Relaxed structures from a DFT study of CH3CH2CH2C adsorbed on Al-terminated γ-TiAl(110)

They can include metastable forms and reference structures, such as a clean host or a free molecule. Learned potentials proposed many of the starting structures, and made any amorphous part.

A slab (Al48C4H7Ti36), relaxed in rev-vdW-DF2 with the first 48 atoms held:
95
Lattice="12.1905 0 0 -4.0635 11.2331 0 0 0 27.5" pbc="T T F"
Al 0 1.404 6
Al 4.064 1.404 6
Al 8.127 1.404 6
Al 0 4.212 6
Al 4.064 4.212 6
Al 8.127 4.212 6
Al 0 7.021 6
Al 4.064 7.021 6
Al 8.127 7.021 6
Al 0 9.829 6
Al 4.064 9.829 6
Al 8.127 9.829 6
Ti 2.032 0 7.404
Ti 6.095 0 7.404
Ti 10.159 0 7.404
Ti 2.032 2.808 7.404
Ti 6.095 2.808 7.404
Ti 10.159 2.808 7.404
Ti -2.032 5.617 7.404
Ti 2.032 5.617 7.404
Ti 6.095 5.617 7.404
Ti -2.032 8.425 7.404
Ti 2.032 8.425 7.404
Ti 6.095 8.425 7.404
Al 0 1.404 8.808
Al 4.064 1.404 8.808
Al 8.127 1.404 8.808
Al 0 4.212 8.808
Al 4.064 4.212 8.808
Al 8.127 4.212 8.808
Al 0 7.021 8.808
Al 4.064 7.021 8.808
Al 8.127 7.021 8.808
Al 0 9.829 8.808
Al 4.064 9.829 8.808
Al 8.127 9.829 8.808
Ti 2.032 0 10.212
Ti 6.095 0 10.212
Ti 10.159 0 10.212
Ti 2.032 2.808 10.212
Ti 6.095 2.808 10.212
Ti 10.159 2.808 10.212
Ti -2.032 5.617 10.212
Ti 2.032 5.617 10.212
Ti 6.095 5.617 10.212
Ti -2.032 8.425 10.212
Ti 2.032 8.425 10.212
Ti 6.095 8.425 10.212
Al -0.001 1.404 11.643
Al 4.063 1.406 11.637
Al 8.133 1.405 11.623
Al -0.002 4.204 11.633
Al 4.066 4.213 11.633
Al 8.124 4.207 11.636
Al -0.002 7.027 11.63
Al 4.064 7.016 11.638
Al 8.128 7.014 11.629
Al 0.003 9.834 11.634
Al 4.063 9.824 11.631
Al 8.127 9.838 11.633
Ti -2.018 5.609 13.032
Ti 2.002 5.614 13.04
Ti 6.106 5.6 13.048
Ti -2.05 8.437 13.034
Ti 6.117 8.421 13.034
Ti 2.036 0.002 13.067
Ti 6.11 0.014 13.085
Ti 2.038 2.81 13.065
Ti 6.102 2.771 13.148
Ti 10.146 2.806 13.064
Ti 2.027 8.432 13.05
Ti 6.077 11.229 13.059
Al 4.023 4.252 14.338
Al 4.089 9.792 14.348
Al -0.009 1.402 14.365
Al 4.025 1.401 14.397
Al 8.172 1.401 14.395
Al -0.007 4.205 14.361
Al 8.164 4.241 14.357
Al -0.009 7.028 14.362
Al 4.071 7.018 14.356
Al 8.132 7.018 14.362
Al -0.027 9.807 14.35
Al 8.124 9.835 14.361
C 6.098 1.455 14.763
C 6.271 1.284 16.288
H 5.999 0.256 16.597
H 7.353 1.367 16.577
H 5.798 3.316 16.843
H 4.435 2.201 16.973
C 5.523 2.296 17.163
C 5.799 2.1 18.651
H 6.87 2.23 18.872
H 5.51 1.09 18.98
H 5.241 2.825 19.26

A slab (Al48C4H7Ti36), relaxed in rev-vdW-DF2 with the first 48 atoms held:
95
Lattice="12.1905 0 0 -4.0635 11.2331 0 0 0 27.5" pbc="T T F"
Al 0 1.404 6
Al 4.064 1.404 6
Al 8.127 1.404 6
Al 0 4.212 6
Al 4.064 4.212 6
Al 8.127 4.212 6
Al 0 7.021 6
Al 4.064 7.021 6
Al 8.127 7.021 6
Al 0 9.829 6
Al 4.064 9.829 6
Al 8.127 9.829 6
Ti 2.032 0 7.404
Ti 6.095 0 7.404
Ti 10.159 0 7.404
Ti 2.032 2.808 7.404
Ti 6.095 2.808 7.404
Ti 10.159 2.808 7.404
Ti -2.032 5.617 7.404
Ti 2.032 5.617 7.404
Ti 6.095 5.617 7.404
Ti -2.032 8.425 7.404
Ti 2.032 8.425 7.404
Ti 6.095 8.425 7.404
Al 0 1.404 8.808
Al 4.064 1.404 8.808
Al 8.127 1.404 8.808
Al 0 4.212 8.808
Al 4.064 4.212 8.808
Al 8.127 4.212 8.808
Al 0 7.021 8.808
Al 4.064 7.021 8.808
Al 8.127 7.021 8.808
Al 0 9.829 8.808
Al 4.064 9.829 8.808
Al 8.127 9.829 8.808
Ti 2.032 0 10.212
Ti 6.095 0 10.212
Ti 10.159 0 10.212
Ti 2.032 2.808 10.212
Ti 6.095 2.808 10.212
Ti 10.159 2.808 10.212
Ti -2.032 5.617 10.212
Ti 2.032 5.617 10.212
Ti 6.095 5.617 10.212
Ti -2.032 8.425 10.212
Ti 2.032 8.425 10.212
Ti 6.095 8.425 10.212
Al 0.001 1.4 11.638
Al 4.064 1.398 11.629
Al 8.125 1.411 11.629
Al -0.001 4.208 11.631
Al 4.063 4.221 11.633
Al 8.13 4.218 11.635
Al 0.006 7.022 11.622
Al 4.062 7.02 11.643
Al 8.127 7.023 11.637
Al -0.003 9.824 11.635
Al 4.062 9.821 11.633
Al 8.129 9.83 11.633
Ti 2.053 2.805 13.034
Ti 6.077 2.821 13.034
Ti -2.021 11.217 13.048
Ti 2.046 11.226 13.032
Ti 6.065 11.231 13.04
Ti 10.154 2.816 13.05
Ti -2.016 5.631 13.086
Ti 2.014 5.612 13.059
Ti 6.1 5.619 13.067
Ti -2.024 8.388 13.147
Ti 2.019 8.422 13.064
Ti 6.101 8.427 13.066
Al 0.026 4.175 14.348
Al 8.087 9.869 14.337
Al 0.007 1.401 14.356
Al 4.069 1.402 14.362
Al 8.118 1.411 14.362
Al 4.06 4.218 14.361
Al 8.101 4.191 14.35
Al 0.045 7.018 14.395
Al 4.054 7.019 14.365
Al 8.089 7.019 14.398
Al 4.056 9.822 14.361
Al 0.037 9.859 14.357
C -2.029 7.071 14.763
C -1.852 6.906 16.288
H 10.048 5.885 16.604
H -0.767 6.969 16.571
H -2.28 8.951 16.832
H 8.526 7.866 16.977
C -2.574 7.939 17.161
C -2.293 7.747 18.648
H -1.218 7.855 18.863
H 9.588 6.746 18.986
H -2.832 8.488 19.255

A slab (Al48C4H7Ti36), relaxed in rev-vdW-DF2 with the first 48 atoms held:
95
Lattice="12.1905 0 0 -4.0635 11.2331 0 0 0 27.5" pbc="T T F"
Al 0 1.404 6
Al 4.064 1.404 6
Al 8.127 1.404 6
Al 0 4.212 6
Al 4.064 4.212 6
Al 8.127 4.212 6
Al 0 7.021 6
Al 4.064 7.021 6
Al 8.127 7.021 6
Al 0 9.829 6
Al 4.064 9.829 6
Al 8.127 9.829 6
Ti 2.032 0 7.404
Ti 6.095 0 7.404
Ti 10.159 0 7.404
Ti 2.032 2.808 7.404
Ti 6.095 2.808 7.404
Ti 10.159 2.808 7.404
Ti -2.032 5.617 7.404
Ti 2.032 5.617 7.404
Ti 6.095 5.617 7.404
Ti -2.032 8.425 7.404
Ti 2.032 8.425 7.404
Ti 6.095 8.425 7.404
Al 0 1.404 8.808
Al 4.064 1.404 8.808
Al 8.127 1.404 8.808
Al 0 4.212 8.808
Al 4.064 4.212 8.808
Al 8.127 4.212 8.808
Al 0 7.021 8.808
Al 4.064 7.021 8.808
Al 8.127 7.021 8.808
Al 0 9.829 8.808
Al 4.064 9.829 8.808
Al 8.127 9.829 8.808
Ti 2.032 0 10.212
Ti 6.095 0 10.212
Ti 10.159 0 10.212
Ti 2.032 2.808 10.212
Ti 6.095 2.808 10.212
Ti 10.159 2.808 10.212
Ti -2.032 5.617 10.212
Ti 2.032 5.617 10.212
Ti 6.095 5.617 10.212
Ti -2.032 8.425 10.212
Ti 2.032 8.425 10.212
Ti 6.095 8.425 10.212
Al -0.004 1.41 11.627
Al 4.063 1.406 11.638
Al 8.128 1.403 11.642
Al 0.003 4.21 11.637
Al 4.059 4.205 11.631
Al 8.128 4.204 11.632
Al 0.002 7.018 11.637
Al 4.063 7.011 11.629
Al 8.126 7.026 11.628
Al -0.001 9.828 11.633
Al 4.064 9.836 11.632
Al 8.128 9.831 11.629
Ti 2.036 5.598 13.044
Ti 6.116 5.607 13.029
Ti 10.136 5.618 13.037
Ti -2.037 8.433 13.049
Ti 2.058 8.424 13.035
Ti 6.077 8.429 13.028
Ti 2.024 0.009 13.072
Ti 10.172 0.001 13.06
Ti 6.091 2.804 13.064
Ti 10.167 2.811 13.064
Ti 2.025 11.23 13.062
Ti 2.026 2.76 13.184
Al 4.119 4.246 14.334
Al 0.029 9.799 14.344
Al 8.098 9.801 14.343
Al -0.053 1.408 14.395
Al 4.109 1.398 14.403
Al 8.131 1.401 14.365
Al 8.126 4.206 14.359
Al -0.044 4.253 14.351
Al 0.006 7.021 14.356
Al 4.065 7.014 14.358
Al 8.117 7.027 14.359
Al 4.068 9.832 14.361
C 2.026 1.485 14.794
C 1.895 1.143 16.297
H 2.075 0.064 16.449
H 2.328 3.945 16.535
H 0.842 1.297 16.646
H 3.838 1.912 16.908
C 2.787 1.939 17.269
C 2.352 3.384 17.483
H 1.338 3.424 17.911
H 2.798 1.406 18.234
H 3.031 3.909 18.171

A slab (Al48C4H7Ti36), relaxed in rev-vdW-DF2 with the first 48 atoms held:
95
Lattice="12.1905 0 0 -4.0635 11.2331 0 0 0 27.5" pbc="T T F"
Al 0 1.404 6
Al 4.064 1.404 6
Al 8.127 1.404 6
Al 0 4.212 6
Al 4.064 4.212 6
Al 8.127 4.212 6
Al 0 7.021 6
Al 4.064 7.021 6
Al 8.127 7.021 6
Al 0 9.829 6
Al 4.064 9.829 6
Al 8.127 9.829 6
Ti 2.032 0 7.404
Ti 6.095 0 7.404
Ti 10.159 0 7.404
Ti 2.032 2.808 7.404
Ti 6.095 2.808 7.404
Ti 10.159 2.808 7.404
Ti -2.032 5.617 7.404
Ti 2.032 5.617 7.404
Ti 6.095 5.617 7.404
Ti -2.032 8.425 7.404
Ti 2.032 8.425 7.404
Ti 6.095 8.425 7.404
Al 0 1.404 8.808
Al 4.064 1.404 8.808
Al 8.127 1.404 8.808
Al 0 4.212 8.808
Al 4.064 4.212 8.808
Al 8.127 4.212 8.808
Al 0 7.021 8.808
Al 4.064 7.021 8.808
Al 8.127 7.021 8.808
Al 0 9.829 8.808
Al 4.064 9.829 8.808
Al 8.127 9.829 8.808
Ti 2.032 0 10.212
Ti 6.095 0 10.212
Ti 10.159 0 10.212
Ti 2.032 2.808 10.212
Ti 6.095 2.808 10.212
Ti 10.159 2.808 10.212
Ti -2.032 5.617 10.212
Ti 2.032 5.617 10.212
Ti 6.095 5.617 10.212
Ti -2.032 8.425 10.212
Ti 2.032 8.425 10.212
Ti 6.095 8.425 10.212
Al -0.001 1.408 11.629
Al 4.065 1.404 11.638
Al 8.127 1.396 11.63
Al 0.001 4.214 11.63
Al 4.062 4.212 11.635
Al 8.128 4.22 11.633
Al -0.006 7.025 11.623
Al 4.064 7.02 11.637
Al 8.129 7.02 11.643
Al 0.002 9.83 11.637
Al 4.06 9.824 11.632
Al 8.128 9.82 11.634
Ti 2.012 0.001 13.038
Ti 2.024 2.818 13.05
Ti 6.122 2.811 13.039
Ti 10.143 2.813 13.03
Ti 2.036 11.219 13.049
Ti 6.114 11.221 13.033
Ti -2.015 5.617 13.06
Ti 2.019 5.631 13.085
Ti 6.09 5.614 13.066
Ti -2.018 8.428 13.064
Ti 2.022 8.388 13.147
Ti 6.09 8.421 13.066
Al -0.028 4.184 14.349
Al 4.089 4.182 14.348
Al 4.104 9.858 14.339
Al -0.008 1.407 14.361
Al 4.065 1.407 14.358
Al 8.131 1.399 14.361
Al 8.135 4.217 14.361
Al -0.045 7.023 14.395
Al 4.102 7.012 14.398
Al 8.136 7.019 14.365
Al 8.129 9.822 14.36
Al -0.034 9.868 14.356
C 2.028 7.071 14.762
C 1.85 6.906 16.287
H 2.131 5.882 16.602
H 0.764 6.978 16.57
H 2.3 8.946 16.83
H 3.67 7.843 16.982
C 2.58 7.93 17.162
C 2.29 7.745 18.648
H 1.217 7.871 18.858
H 2.581 6.739 18.988
H 2.839 8.477 19.256

A slab (Al48C4H7Ti36), relaxed in rev-vdW-DF2 with the first 48 atoms held:
95
Lattice="12.1905 0 0 -4.0635 11.2331 0 0 0 27.5" pbc="T T F"
Al 0 1.404 6
Al 4.064 1.404 6
Al 8.127 1.404 6
Al 0 4.212 6
Al 4.064 4.212 6
Al 8.127 4.212 6
Al 0 7.021 6
Al 4.064 7.021 6
Al 8.127 7.021 6
Al 0 9.829 6
Al 4.064 9.829 6
Al 8.127 9.829 6
Ti 2.032 0 7.404
Ti 6.095 0 7.404
Ti 10.159 0 7.404
Ti 2.032 2.808 7.404
Ti 6.095 2.808 7.404
Ti 10.159 2.808 7.404
Ti -2.032 5.617 7.404
Ti 2.032 5.617 7.404
Ti 6.095 5.617 7.404
Ti -2.032 8.425 7.404
Ti 2.032 8.425 7.404
Ti 6.095 8.425 7.404
Al 0 1.404 8.808
Al 4.064 1.404 8.808
Al 8.127 1.404 8.808
Al 0 4.212 8.808
Al 4.064 4.212 8.808
Al 8.127 4.212 8.808
Al 0 7.021 8.808
Al 4.064 7.021 8.808
Al 8.127 7.021 8.808
Al 0 9.829 8.808
Al 4.064 9.829 8.808
Al 8.127 9.829 8.808
Ti 2.032 0 10.212
Ti 6.095 0 10.212
Ti 10.159 0 10.212
Ti 2.032 2.808 10.212
Ti 6.095 2.808 10.212
Ti 10.159 2.808 10.212
Ti -2.032 5.617 10.212
Ti 2.032 5.617 10.212
Ti 6.095 5.617 10.212
Ti -2.032 8.425 10.212
Ti 2.032 8.425 10.212
Ti 6.095 8.425 10.212
Al -0.002 1.404 11.637
Al 4.065 1.413 11.634
Al 8.129 1.406 11.629
Al -0.003 4.212 11.637
Al 4.065 4.212 11.644
Al 8.123 4.218 11.622
Al -0.005 7.016 11.631
Al 4.065 7.011 11.633
Al 8.13 7.021 11.637
Al 0 9.821 11.63
Al 4.063 9.833 11.628
Al 8.128 9.829 11.638
Ti 2.059 0.003 13.04
Ti 6.081 0.005 13.029
Ti 10.15 0.01 13.049
Ti -2.029 8.412 13.049
Ti 2.053 8.413 13.032
Ti 6.075 8.425 13.037
Ti 2.024 2.806 13.068
Ti 6.116 2.811 13.062
Ti 10.144 2.826 13.092
Ti 2.025 5.611 13.064
Ti 6.111 5.619 13.065
Ti 10.151 5.582 13.153
Al 0.026 1.373 14.35
Al 8.101 1.374 14.348
Al 0.04 7.056 14.334
Al 4.072 1.411 14.361
Al 0.032 4.198 14.4
Al 4.072 4.21 14.367
Al 8.087 4.216 14.398
Al 4.064 7.012 14.361
Al 8.093 7.062 14.355
Al 0.005 9.826 14.36
Al 4.055 9.832 14.361
Al 8.127 9.833 14.357
C 10.162 4.257 14.777
C 9.893 4.102 16.293
H 8.783 4.076 16.484
H 10.22 3.103 16.644
H -1.864 6.174 16.745
H 0.404 4.99 16.775
C -1.742 5.191 17.231
C -0.287 4.969 17.639
H -0.157 3.995 18.136
H 9.83 5.211 18.144
H 0.057 5.755 18.326
